Relaxed structures from a DFT study of I on Se's site in free-standing monolayer InSe

They can include metastable forms and reference structures, such as a clean host or a free molecule. Learned potentials proposed many of the starting structures, and made any amorphous part.

A slab (IIn72Se71, net moment 1 μB), relaxed in rev-vdW-DF2:
144
Lattice="24.2958 0 0 -12.1479 21.0408 0 0 0 21" pbc="T T F"
Se 4.08 2.328 7.742
Se 20.216 2.328 7.742
Se -2.032 5.877 7.742
Se 2.033 5.877 7.743
Se -10.1 19.849 7.745
Se 10.1 19.849 7.745
Se 0 2.34 7.774
Se 8.11 2.334 7.756
Se 12.148 2.334 7.758
Se 16.186 2.334 7.756
Se 6.082 5.849 7.757
Se 10.127 5.845 7.757
Se 14.169 5.845 7.757
Se 18.214 5.849 7.757
Se -4.052 9.363 7.755
Se 0 9.365 7.759
Se 4.052 9.363 7.755
Se 8.1 9.354 7.758
Se 12.148 9.351 7.757
Se 16.196 9.354 7.758
Se -6.071 12.86 7.758
Se -2.024 12.863 7.762
Se 2.024 12.863 7.762
Se 6.071 12.86 7.758
Se 10.122 12.855 7.759
Se 14.174 12.855 7.759
Se -8.091 16.357 7.757
Se -4.045 16.364 7.763
Se 0 16.365 7.762
Se 4.045 16.364 7.763
Se 8.091 16.357 7.757
Se 12.148 16.355 7.759
Se -6.063 19.866 7.76
Se -2.021 19.869 7.762
Se 2.021 19.869 7.762
Se 6.063 19.866 7.76
In 2.061 3.527 8.962
In 6.102 3.515 9.042
In 10.132 3.51 9.048
In 14.164 3.51 9.048
In 18.194 3.515 9.042
In 22.235 3.527 8.962
In 0 7.033 9.036
In 4.071 7.035 9.042
In 8.111 7.02 9.049
In 12.148 7.017 9.049
In 16.185 7.02 9.049
In 20.225 7.035 9.042
In 6.081 10.526 9.048
In 10.126 10.518 9.05
In 14.17 10.518 9.05
In 18.215 10.526 9.048
In 8.097 14.018 9.05
In 12.148 14.012 9.049
In 16.199 14.018 9.049
In 10.117 17.505 9.045
In 14.179 17.505 9.046
In -8.081 21.031 9.038
In 8.082 21.031 9.038
In 12.148 21.003 8.958
In 8.11 -0.002 9.051
In 12.148 0 9.054
In 16.186 -0.002 9.051
In -2.029 10.53 9.05
In 2.029 10.53 9.051
In -4.049 14.027 9.054
In 0 14.031 9.054
In 4.049 14.027 9.054
In -6.067 17.525 9.051
In -2.021 17.532 9.054
In 2.021 17.532 9.054
In 6.068 17.525 9.051
In 2.261 3.645 11.764
In 22.035 3.645 11.764
In 0 7.034 11.843
In 12.148 20.765 11.757
In -8.08 21.03 11.845
In 8.081 21.031 11.845
In 12.148 0 11.863
In 6.132 3.519 11.853
In 10.138 3.512 11.857
In 14.158 3.512 11.857
In 18.164 3.519 11.853
In 8.115 7.023 11.858
In 12.148 7.018 11.859
In 16.181 7.023 11.858
In 4.088 7.059 11.854
In 20.208 7.059 11.854
In -2.027 10.532 11.859
In 2.028 10.532 11.859
In 6.086 10.531 11.857
In 10.127 10.518 11.859
In 14.169 10.518 11.859
In 18.21 10.531 11.857
In -4.048 14.028 11.863
In 0 14.031 11.863
In 4.049 14.028 11.863
In 8.095 14.012 11.859
In 12.148 14.007 11.858
In 16.201 14.012 11.858
In -6.065 17.527 11.86
In -2.021 17.532 11.863
In 2.021 17.532 11.863
In 6.066 17.527 11.86
In 10.103 17.474 11.858
In 14.193 17.474 11.858
In -4.039 21.037 11.86
In 4.039 21.037 11.86
Se 4.089 2.337 13.145
Se 20.207 2.337 13.145
Se -2.043 5.881 13.146
Se 2.043 5.881 13.145
Se 6.084 5.851 13.147
Se 18.212 5.851 13.147
Se 0 9.353 13.146
Se 12.148 16.35 13.15
Se -10.104 19.838 13.144
Se 10.104 19.838 13.144
Se -6.073 19.871 13.148
Se 6.073 19.871 13.148
Se 8.119 2.335 13.155
Se 12.148 2.337 13.155
Se 16.177 2.335 13.155
Se 10.127 5.845 13.151
Se 14.169 5.845 13.151
Se -4.056 9.371 13.155
Se 4.057 9.371 13.156
Se 8.101 9.354 13.151
Se 12.148 9.351 13.152
Se 16.195 9.354 13.151
Se -6.072 12.859 13.156
Se -2.023 12.861 13.154
Se 2.023 12.861 13.154
Se 6.072 12.859 13.156
Se 10.122 12.854 13.152
Se 14.175 12.854 13.151
Se -8.083 16.348 13.159
Se 8.084 16.348 13.159
Se -4.046 16.365 13.154
Se 0 16.365 13.156
Se 4.046 16.365 13.154
Se -2.023 19.87 13.154
Se 2.023 19.87 13.154
I 0 2.335 13.258

A slab (IIn72Se71, charge -1), relaxed in rev-vdW-DF2:
144
Lattice="24.2958 0 0 -12.1479 21.0408 0 0 0 21" pbc="T T F"
Se 20.21 2.291 7.068
Se -1.999 5.864 7.116
Se 8.075 16.352 7.15
Se 6.03 19.847 7.14
Se -10.094 19.884 7.115
Se 10.064 19.864 7.068
Se 0.019 2.349 7.211
Se 8.08 2.342 7.196
Se 12.134 2.333 7.172
Se 16.174 2.324 7.15
Se 14.182 5.846 7.17
Se 18.235 5.835 7.159
Se 6.087 5.852 7.19
Se 10.133 5.85 7.186
Se -4.047 9.339 7.194
Se 0.009 9.331 7.194
Se 4.043 9.334 7.196
Se 8.108 9.357 7.186
Se 12.161 9.359 7.18
Se 16.208 9.352 7.186
Se -2.036 12.845 7.187
Se 2.009 12.832 7.196
Se 6.063 12.849 7.172
Se -6.082 12.854 7.201
Se 10.129 12.866 7.17
Se 14.178 12.867 7.186
Se -0.027 16.35 7.185
Se 4.015 16.34 7.164
Se -8.109 16.374 7.194
Se -4.067 16.362 7.187
Se 12.146 16.381 7.158
Se -6.088 19.89 7.194
Se -2.055 19.872 7.196
Se 1.986 19.854 7.164
Se 3.966 2.394 7.382
Se 2.032 5.744 7.382
In 18.245 3.468 8.409
In 6.048 17.521 8.436
In 10.102 17.574 8.408
In 4.025 21.025 8.436
In 8.079 21.03 8.409
In 8.073 0.007 8.495
In 6.082 3.533 8.515
In 10.118 3.507 8.469
In 14.172 3.501 8.451
In 22.205 3.508 8.462
In -4.008 6.972 8.453
In -0.034 6.997 8.508
In 4.076 7.008 8.515
In 8.109 7.019 8.479
In 12.166 7.018 8.465
In 16.223 7 8.457
In -6.061 10.51 8.486
In -2.019 10.502 8.477
In 2.018 10.495 8.495
In 6.071 10.516 8.469
In 10.136 10.534 8.465
In 14.187 10.529 8.472
In -8.101 14.044 8.486
In -4.055 14.024 8.479
In -0.015 14.012 8.478
In 4.036 14.012 8.466
In 8.093 14.029 8.451
In 12.149 14.056 8.457
In -6.087 17.549 8.476
In -2.045 17.529 8.477
In 2.003 17.522 8.461
In -10.139 17.591 8.452
In -8.131 21.02 8.507
In -0.02 21.037 8.466
In 12.115 20.983 8.461
In 1.877 3.422 8.748
In 18.27 3.466 11.218
In 6.045 17.511 11.241
In 10.112 17.596 11.217
In 4.015 21.027 11.242
In 8.032 21.002 11.232
In 3.995 0.026 11.311
In 8.065 0.01 11.304
In 24.006 0.422 11.267
In 22.492 3.045 11.268
In 10.157 3.51 11.275
In 14.195 3.5 11.256
In 6.161 3.551 11.307
In -3.934 6.863 11.263
In -0.004 6.954 11.311
In 8.136 7.035 11.286
In 12.186 7.023 11.271
In 16.245 6.997 11.263
In 4.131 7.067 11.307
In -6.04 10.486 11.293
In -2.018 10.488 11.284
In 2.017 10.486 11.304
In 6.094 10.549 11.275
In 10.151 10.548 11.271
In 14.198 10.535 11.279
In -4.059 14.022 11.285
In -0.019 14.008 11.284
In 4.035 14.011 11.272
In -8.112 14.074 11.292
In 8.104 14.05 11.256
In 12.157 14.076 11.263
In -2.051 17.527 11.284
In 2.001 17.52 11.268
In -6.099 17.556 11.283
In -10.197 17.709 11.262
In -0.022 21.037 11.272
In 2.036 3.514 11.634
Se 16.215 2.323 12.522
Se 20.226 2.271 12.545
Se -1.94 5.563 12.488
Se 14.206 5.839 12.549
Se 18.26 5.796 12.529
Se -4.017 9.253 12.539
Se 10.135 12.89 12.549
Se -8.168 16.443 12.538
Se 8.095 16.388 12.522
Se 12.125 16.422 12.528
Se 6.013 19.837 12.533
Se 10.056 19.887 12.544
Se -10.325 20.086 12.487
Se 4.215 2.342 12.628
Se 8.162 2.346 12.597
Se 12.175 2.335 12.559
Se 6.139 5.882 12.615
Se 10.164 5.855 12.561
Se 2.111 5.986 12.628
Se -0.012 9.319 12.59
Se 16.211 9.335 12.564
Se 4.088 9.402 12.597
Se 8.128 9.382 12.561
Se 12.169 9.364 12.559
Se -2.042 12.836 12.571
Se 2.011 12.843 12.567
Se -6.086 12.852 12.563
Se 6.085 12.884 12.559
Se 14.165 12.879 12.564
Se 4.025 16.348 12.552
Se -4.077 16.362 12.571
Se -0.022 16.353 12.564
Se -6.109 19.878 12.59
Se -2.045 19.868 12.567
Se 1.998 19.859 12.552
I 0.557 2.661 13.932
